Relaxed structures from a DFT study of Pt on Si's site at the 30° Shockley partial in Si (Fd-3m)

They can include metastable forms and reference structures, such as a clean host or a free molecule. Learned potentials proposed many of the starting structures, and made any amorphous part.

The defect in the dipole's cell (PtSi575, charge -1, net moment 1 μB), relaxed in r2SCAN:
576
Lattice="20.5541 -18.8822 0.9265 19.5229 18.8822 -0.7957 0 0 15.3992" pbc="T T T"
Si 11.984 6.652 -0.264
Si 11.991 9.032 -0.308
Si 27.568 9.818 -0.276
Si 25.386 6.662 -0.186
Si 25.363 9.012 -0.192
Si 14.232 9.81 -0.196
Si 14.256 12.178 -0.175
Si 16.551 3.531 -0.081
Si 23.229 3.525 -0.073
Si 16.499 5.888 -0.147
Si 23.174 5.878 -0.127
Si 18.725 6.666 -0.122
Si 18.706 9.023 -0.137
Si 20.93 9.805 -0.136
Si 20.939 12.162 -0.108
Si 23.159 12.948 -0.136
Si 16.499 12.954 -0.114
Si 23.194 15.305 -0.07
Si 21.02 2.738 -0.043
Si 16.557 15.314 -0.044
Si 18.799 16.106 -0.02
Si 12.38 -0.412 0.143
Si 18.919 -0.399 0.087
Si 14.552 0.388 0.072
Si 21.126 0.384 0.067
Si 19.05 -2.753 0.187
Si 12.423 -2.78 0.267
Si 25.742 -2.761 0.284
Si 28.089 -6.662 0.425
Si 10.288 -6.038 0.43
Si 10.284 -3.73 0.434
Si 8.048 -6.732 0.549
Si 30.329 -5.862 0.547
Si 30.333 -3.486 0.501
Si 5.878 -2.773 0.667
Si 32.594 -2.731 0.842
Si 5.952 -0.392 0.845
Si 3.788 0.41 0.935
Si 39.54 -0.407 1.056
Si 37.344 0.394 1.1
Si 4.062 2.765 1.159
Si 6.331 3.531 1.244
Si 32.795 -0.383 1.257
Si 6.375 5.896 1.323
Si 33.1 3.595 1.411
Si 33.125 5.934 1.463
Si 8.625 6.648 1.526
Si 30.891 2.849 1.616
Si 28.7 6.693 1.58
Si 28.687 9.036 1.615
Si 10.88 9.829 1.6
Si 9.186 -0.625 1.716
Si 10.95 2.694 1.685
Si 26.559 3.498 1.745
Si 13.135 5.88 1.688
Si 26.508 5.862 1.715
Si 15.356 9.029 1.742
Si 24.254 9.797 1.741
Si 13.174 3.517 1.767
Si 19.842 5.879 1.812
Si 15.367 6.667 1.763
Si 22.06 6.662 1.797
Si 22.037 9.015 1.785
Si 17.589 9.809 1.785
Si 24.254 12.146 1.77
Si 17.606 12.169 1.812
Si 19.836 12.953 1.827
Si 17.679 2.742 1.868
Si 24.348 2.736 1.854
Si 19.897 3.524 1.87
Si 19.887 15.31 1.897
Si 22.113 16.108 1.879
Si 15.597 -0.402 2.046
Si 22.244 -0.406 2.004
Si 28.788 -0.408 1.952
Si 11.246 0.367 2.04
Si 17.803 0.389 2.009
Si 24.437 0.384 1.985
Si 17.955 -16.119 2.081
Si 20.183 -15.322 2.07
Si 20.235 -12.965 2.145
Si 20.174 -3.54 2.124
Si 15.725 -2.756 2.132
Si 22.389 -2.758 2.135
Si 15.813 -12.166 2.193
Si 22.465 -12.18 2.167
Si 15.817 -9.816 2.223
Si 22.484 -9.821 2.2
Si 18.033 -9.031 2.191
Si 18.013 -6.678 2.182
Si 24.706 -6.68 2.236
Si 13.569 -5.911 2.24
Si 20.229 -5.894 2.177
Si 13.527 -3.557 2.193
Si 26.899 -3.532 2.247
Si 30.856 0.592 2.244
Si 11.384 -9.076 2.337
Si 24.717 -9.041 2.253
Si 26.938 -5.894 2.322
Si 9.17 -2.886 2.325
Si 29.129 -2.72 2.345
Si 29.201 -9.852 2.416
Si 11.374 -6.736 2.365
Si 31.456 -6.677 2.494
Si 6.942 -5.957 2.492
Si 6.961 -3.619 2.542
Si 33.701 -5.909 2.671
Si 33.748 -3.543 2.743
Si 7.256 0.366 2.695
Si 36.014 -2.776 2.818
Si 2.716 -0.405 2.851
Si 0.525 0.399 2.898
Si 36.28 -0.419 3.023
Si 34.111 0.378 3.099
Si 7.477 2.707 3.152
Si 34.192 2.758 3.286
Si 32.023 6.709 3.408
Si 9.747 3.433 3.541
Si 29.786 3.704 3.508
Si 9.752 5.825 3.486
Si 29.783 6.014 3.522
Si 11.989 6.645 3.59
Si 25.396 6.661 3.649
Si 11.995 9.024 3.551
Si 27.582 9.805 3.566
Si 14.317 2.736 3.735
Si 27.647 2.755 3.693
Si 16.494 5.883 3.705
Si 23.181 5.88 3.72
Si 18.721 6.664 3.729
Si 18.705 9.022 3.712
Si 25.369 9.014 3.65
Si 14.232 9.811 3.657
Si 20.93 9.807 3.713
Si 14.255 12.18 3.682
Si 20.944 12.164 3.74
Si 16.497 12.953 3.742
Si 23.166 12.952 3.709
Si 21.025 2.74 3.805
Si 16.544 3.525 3.773
Si 23.233 3.527 3.774
Si 16.551 15.312 3.817
Si 23.215 15.31 3.775
Si 18.79 16.106 3.837
Si 18.943 -0.397 3.934
Si 25.516 -0.402 3.939
Si 21.141 0.387 3.92
Si 27.69 0.388 3.852
Si 21.273 -16.115 3.988
Si 16.876 -15.319 4.03
Si 23.515 -15.321 4.018
Si 19.054 -2.752 4.038
Si 12.228 -0.43 4.05
Si 14.441 0.385 3.955
Si 16.913 -12.962 4.1
Si 23.574 -12.962 4.095
Si 19.132 -12.174 4.08
Si 19.143 -9.817 4.113
Si 21.367 -9.034 4.122
Si 21.349 -6.677 4.111
Si 16.901 -5.895 4.108
Si 23.574 -5.898 4.145
Si 16.847 -3.542 4.059
Si 23.523 -3.542 4.084
Si 12.416 -2.777 4.124
Si 25.743 -2.749 4.132
Si 25.816 -12.186 4.166
Si 12.506 -9.841 4.234
Si 25.843 -9.819 4.192
Si 14.71 -9.034 4.158
Si 14.691 -6.684 4.154
Si 28.084 -9.039 4.313
Si 28.092 -6.66 4.272
Si 10.245 -5.919 4.286
Si 10.226 -3.557 4.297
Si 30.343 -3.458 4.323
Si 8.045 -6.73 4.396
Si 30.333 -5.845 4.374
Si 5.918 -2.792 4.509
Si 6.131 -0.429 4.633
Si 32.631 -2.738 4.663
Si 3.923 0.392 4.739
Si 30.927 0.606 4.702
Si 39.498 -0.407 4.944
Si 32.984 -0.403 5.003
Si 37.307 0.395 5
Si 4.082 2.757 5
Si 6.345 3.521 5.078
Si 33.131 3.61 5.232
Si 6.384 5.89 5.165
Si 30.929 2.864 5.341
Si 33.137 5.947 5.308
Si 8.63 6.649 5.372
Si 10.875 9.846 5.446
Si 13.127 5.868 5.546
Si 28.692 6.728 5.481
Si 28.685 9.061 5.489
Si 10.922 2.681 5.55
Si 13.159 3.501 5.625
Si 26.539 3.549 5.614
Si 26.496 5.9 5.578
Si 15.361 6.66 5.615
Si 22.062 6.663 5.644
Si 15.355 9.023 5.592
Si 22.037 9.016 5.633
Si 17.59 9.804 5.636
Si 24.252 9.798 5.584
Si 24.249 12.146 5.62
Si 28.985 -0.358 5.695
Si 17.685 2.744 5.715
Si 24.343 2.745 5.709
Si 19.901 3.527 5.719
Si 19.845 5.881 5.66
Si 17.611 12.164 5.662
Si 19.841 12.952 5.675
Si 19.896 15.31 5.742
Si 22.124 16.107 5.721
Si 17.828 0.392 5.841
Si 17.954 -16.117 5.94
Si 20.181 -15.318 5.927
Si 15.632 -0.401 5.857
Si 22.243 -0.401 5.87
Si 24.437 0.392 5.855
Si 20.235 -12.96 5.998
Si 15.824 -12.157 6.04
Si 22.465 -12.172 6.02
Si 18.038 -9.026 6.043
Si 18.015 -6.673 6.036
Si 20.232 -5.89 6.03
Si 13.535 -3.557 6.043
Si 20.177 -3.535 5.977
Si 15.732 -2.755 5.977
Si 22.393 -2.753 5.989
Si 11.09 0.348 5.99
Si 15.822 -9.808 6.074
Si 22.487 -9.812 6.051
Si 24.721 -9.03 6.104
Si 24.717 -6.666 6.085
Si 13.576 -5.91 6.083
Si 26.92 -3.505 6.091
Si 11.387 -9.069 6.163
Si 11.379 -6.733 6.166
Si 26.952 -5.874 6.167
Si 29.158 -2.686 6.168
Si 29.201 -9.85 6.265
Si 31.444 -6.653 6.342
Si 6.937 -5.962 6.346
Si 9.144 -2.875 6.303
Si 6.944 -3.624 6.42
Si 33.693 -5.899 6.526
Si 33.734 -3.532 6.606
Si 7.091 0.395 6.649
Si 35.997 -2.767 6.675
Si 2.779 -0.405 6.651
Si 0.587 0.399 6.712
Si 36.173 -0.402 6.91
Si 9.141 -0.622 6.96
Si 33.974 0.42 6.998
Si 7.447 2.725 7.023
Si 34.163 2.784 7.142
Si 29.845 3.57 7.332
Si 9.745 5.833 7.34
Si 32.03 6.719 7.255
Si 9.732 3.444 7.397
Si 29.825 5.922 7.358
Si 11.983 6.655 7.44
Si 11.989 9.038 7.399
Si 27.567 9.824 7.423
Si 27.659 2.776 7.528
Si 25.378 6.685 7.503
Si 25.359 9.029 7.501
Si 14.232 9.812 7.504
Si 14.256 12.179 7.527
Si 27.846 0.43 7.617
Si 14.332 2.736 7.582
Si 16.551 3.532 7.621
Si 23.228 3.529 7.629
Si 16.5 5.888 7.555
Si 23.173 5.883 7.572
Si 18.727 6.667 7.58
Si 18.707 9.024 7.564
Si 20.932 9.806 7.564
Si 20.94 12.163 7.593
Si 23.16 12.946 7.563
Si 16.5 12.954 7.587
Si 23.194 15.303 7.631
Si 25.64 -0.384 7.748
Si 21.021 2.741 7.657
Si 16.559 15.313 7.659
Si 18.802 16.107 7.68
Si 21.289 -16.114 7.832
Si 12.378 -0.412 7.845
Si 18.927 -0.396 7.797
Si 14.55 0.388 7.776
Si 21.137 0.388 7.785
Si 16.864 -15.317 7.884
Si 23.529 -15.321 7.859
Si 23.581 -12.961 7.94
Si 19.132 -12.171 7.932
Si 16.846 -3.535 7.912
Si 23.542 -3.527 7.932
Si 19.056 -2.749 7.893
Si 16.91 -12.959 7.952
Si 25.823 -12.188 8.01
Si 19.148 -9.814 7.963
Si 25.847 -9.818 8.04
Si 14.709 -9.031 8.009
Si 21.372 -9.027 7.973
Si 14.685 -6.682 8.007
Si 21.36 -6.669 7.961
Si 16.896 -5.889 7.96
Si 23.587 -5.885 7.995
Si 12.422 -2.779 7.967
Si 25.768 -2.734 7.981
Si 12.495 -9.818 8.084
Si 28.091 -6.649 8.124
Si 10.289 -6.036 8.13
Si 10.284 -3.728 8.134
Si 28.085 -9.031 8.162
Si 8.048 -6.727 8.248
Si 30.325 -5.82 8.228
Si 30.324 -3.425 8.187
Si 5.878 -2.775 8.367
Si 32.605 -2.715 8.528
Si 5.951 -0.393 8.546
Si 3.787 0.41 8.637
Si 39.555 -0.407 8.758
Si 37.365 0.396 8.805
Si 32.857 -0.37 8.921
Si 4.063 2.766 8.861
Si 6.332 3.534 8.944
Si 6.377 5.899 9.024
Si 33.121 3.617 9.105
Si 33.139 5.953 9.161
Si 8.626 6.655 9.226
Si 30.906 2.908 9.288
Si 28.703 6.72 9.292
Si 28.689 9.056 9.32
Si 10.872 9.86 9.297
Si 9.184 -0.625 9.416
Si 10.949 2.694 9.385
Si 26.54 3.581 9.443
Si 13.135 5.881 9.388
Si 26.499 5.921 9.412
Si 15.356 9.032 9.443
Si 24.255 9.797 9.445
Si 13.173 3.518 9.468
Si 19.844 5.88 9.513
Si 15.367 6.669 9.464
Si 22.062 6.663 9.5
Si 22.039 9.016 9.485
Si 17.589 9.81 9.486
Si 24.255 12.146 9.471
Si 17.605 12.17 9.515
Si 19.836 12.953 9.528
Si 28.845 -0.327 9.614
Si 17.682 2.744 9.568
Si 24.359 2.748 9.552
Si 19.9 3.525 9.572
Si 19.886 15.311 9.599
Si 22.113 16.106 9.58
Si 15.599 -0.4 9.748
Si 22.312 -0.391 9.703
Si 11.244 0.367 9.74
Si 17.805 0.391 9.713
Si 24.532 0.397 9.686
Si 17.964 -16.116 9.782
Si 20.189 -15.318 9.771
Si 20.24 -12.96 9.846
Si 20.194 -3.527 9.826
Si 15.727 -2.754 9.833
Si 22.416 -2.744 9.842
Si 30.929 0.646 9.817
Si 15.825 -12.152 9.893
Si 22.47 -12.173 9.868
Si 15.826 -9.804 9.923
Si 22.491 -9.812 9.901
Si 18.042 -9.021 9.891
Si 18.023 -6.668 9.883
Si 24.72 -6.663 9.937
Si 13.572 -5.906 9.941
Si 20.241 -5.883 9.878
Si 13.529 -3.553 9.893
Si 11.389 -9.065 10.039
Si 24.723 -9.028 9.953
Si 26.951 -5.867 10.023
Si 26.923 -3.498 9.951
Si 9.17 -2.886 10.026
Si 29.139 -2.651 10.047
Si 29.2 -9.842 10.117
Si 11.376 -6.728 10.066
Si 31.44 -6.633 10.196
Si 6.943 -5.959 10.194
Si 6.961 -3.62 10.243
Si 33.697 -5.898 10.368
Si 33.739 -3.535 10.444
Si 7.255 0.366 10.395
Si 36.01 -2.772 10.516
Si 2.715 -0.406 10.555
Si 0.524 0.399 10.606
Si 36.291 -0.418 10.722
Si 34.124 0.38 10.795
Si 7.476 2.707 10.852
Si 34.192 2.758 10.983
Si 32.033 6.72 11.108
Si 9.747 3.435 11.24
Si 29.802 3.722 11.205
Si 9.752 5.828 11.184
Si 29.797 6.026 11.225
Si 11.99 9.036 11.244
Si 11.987 6.654 11.285
Si 27.583 9.805 11.276
Si 14.318 2.736 11.434
Si 27.645 2.829 11.354
Si 16.495 5.884 11.404
Si 23.184 5.88 11.421
Si 18.722 6.665 11.429
Si 25.397 6.667 11.365
Si 18.706 9.023 11.412
Si 25.37 9.017 11.359
Si 14.229 9.818 11.356
Si 20.931 9.807 11.414
Si 14.248 12.188 11.381
Si 20.945 12.164 11.441
Si 23.168 12.95 11.412
Si 16.492 12.956 11.442
Si 21.032 2.741 11.505
Si 16.544 3.526 11.472
Si 23.241 3.526 11.477
Si 16.543 15.316 11.517
Si 23.215 15.308 11.476
Si 18.784 16.107 11.537
Si 18.963 -0.395 11.627
Si 21.169 0.388 11.61
Si 27.834 0.507 11.562
Si 21.273 -16.114 11.69
Si 16.876 -15.317 11.728
Si 23.516 -15.319 11.719
Si 19.061 -2.749 11.736
Si 12.226 -0.43 11.749
Si 25.649 -0.357 11.664
Si 14.439 0.386 11.654
Si 16.916 -12.96 11.8
Si 23.576 -12.959 11.796
Si 19.135 -12.17 11.78
Si 19.149 -9.811 11.813
Si 21.374 -9.024 11.822
Si 21.364 -6.665 11.812
Si 16.905 -5.891 11.807
Si 23.592 -5.877 11.847
Si 16.853 -3.538 11.757
Si 23.564 -3.516 11.79
Si 12.416 -2.776 11.824
Si 25.818 -12.18 11.865
Si 12.512 -9.833 11.934
Si 25.847 -9.811 11.892
Si 14.715 -9.028 11.858
Si 14.696 -6.679 11.854
Si 25.794 -2.713 11.854
Si 28.086 -9.024 12.014
Si 28.098 -6.64 11.977
Si 10.245 -5.918 11.988
Si 10.225 -3.557 11.998
Si 8.046 -6.73 12.101
Si 30.322 -5.786 12.085
Si 30.316 -3.37 12.075
Si 5.918 -2.793 12.21
Si 30.875 0.544 12.22
Si 6.131 -0.43 12.334
Si 32.626 -2.729 12.365
Si 3.923 0.392 12.441
Si 39.486 -0.406 12.65
Si 32.952 -0.396 12.674
Si 37.291 0.395 12.71
Si 4.082 2.757 12.699
Si 6.345 3.522 12.777
Si 33.105 3.585 12.925
Si 6.385 5.891 12.864
Si 30.914 2.78 13.014
Si 33.129 5.927 13.007
Si 8.63 6.651 13.07
Si 10.873 9.851 13.141
Si 10.922 2.681 13.249
Si 13.126 5.87 13.24
Si 28.699 6.708 13.191
Si 28.688 9.047 13.195
Si 13.158 3.502 13.321
Si 26.556 3.525 13.326
Si 26.504 5.88 13.288
Si 15.361 6.662 13.313
Si 22.064 6.661 13.345
Si 15.354 9.025 13.289
Si 22.038 9.014 13.333
Si 17.588 9.805 13.334
Si 24.254 9.794 13.294
Si 24.25 12.143 13.325
Pt 29.029 -0.308 13.409
Si 17.686 2.744 13.413
Si 24.352 2.741 13.411
Si 19.902 3.526 13.417
Si 19.846 5.88 13.359
Si 17.609 12.165 13.36
Si 19.84 12.952 13.373
Si 19.893 15.31 13.44
Si 22.122 16.107 13.42
Si 17.83 0.391 13.53
Si 24.467 0.388 13.55
Si 17.947 -16.117 13.641
Si 20.176 -15.318 13.627
Si 15.633 -0.401 13.551
Si 22.265 -0.4 13.561
Si 20.234 -12.96 13.698
Si 15.815 -12.167 13.739
Si 22.464 -12.17 13.72
Si 18.035 -9.029 13.742
Si 18.015 -6.675 13.735
Si 20.232 -5.891 13.728
Si 13.535 -3.559 13.742
Si 20.181 -3.535 13.674
Si 15.732 -2.756 13.674
Si 22.398 -2.753 13.685
Si 11.09 0.348 13.689
Si 15.819 -9.816 13.773
Si 22.49 -9.809 13.751
Si 24.724 -9.023 13.804
Si 24.728 -6.657 13.787
Si 13.575 -5.912 13.783
Si 26.97 -3.475 13.818
Si 11.387 -9.074 13.865
Si 11.379 -6.737 13.867
Si 26.962 -5.852 13.874
Si 29.201 -9.847 13.962
Si 31.438 -6.646 14.036
Si 6.937 -5.962 14.049
Si 9.144 -2.875 14.004
Si 29.192 -2.578 13.986
Si 6.944 -3.624 14.121
Si 33.687 -5.895 14.228
Si 33.724 -3.528 14.307
Si 7.092 0.395 14.348
Si 35.986 -2.766 14.377
Si 2.775 -0.405 14.351
Si 0.581 0.398 14.413
Si 36.123 -0.398 14.613
Si 9.142 -0.622 14.66
Si 33.903 0.416 14.704
Si 7.448 2.725 14.722
Si 34.142 2.774 14.841
Si 29.835 3.476 15.026
Si 9.745 5.832 15.037
Si 32.016 6.692 14.954
Si 9.732 3.443 15.096
Si 29.823 5.852 15.059
Si 27.661 2.643 15.216
Si 27.791 0.254 15.315
Si 14.331 2.736 15.279
Si 21.285 -16.116 15.531
Si 25.572 -0.415 15.496
Si 16.847 -15.325 15.584
Si 23.526 -15.323 15.558
Si 23.579 -12.963 15.638
Si 19.124 -12.179 15.631
Si 16.841 -3.54 15.608
Si 23.524 -3.548 15.632
Si 16.902 -12.967 15.652
Si 25.821 -12.192 15.709
Si 19.142 -9.822 15.662
Si 25.844 -9.823 15.738
Si 14.701 -9.044 15.708
Si 21.365 -9.037 15.672
Si 14.68 -6.692 15.706
Si 21.351 -6.681 15.66
Si 16.891 -5.896 15.658
Si 23.575 -5.901 15.693
Si 12.487 -9.839 15.783
Si 28.082 -9.041 15.862
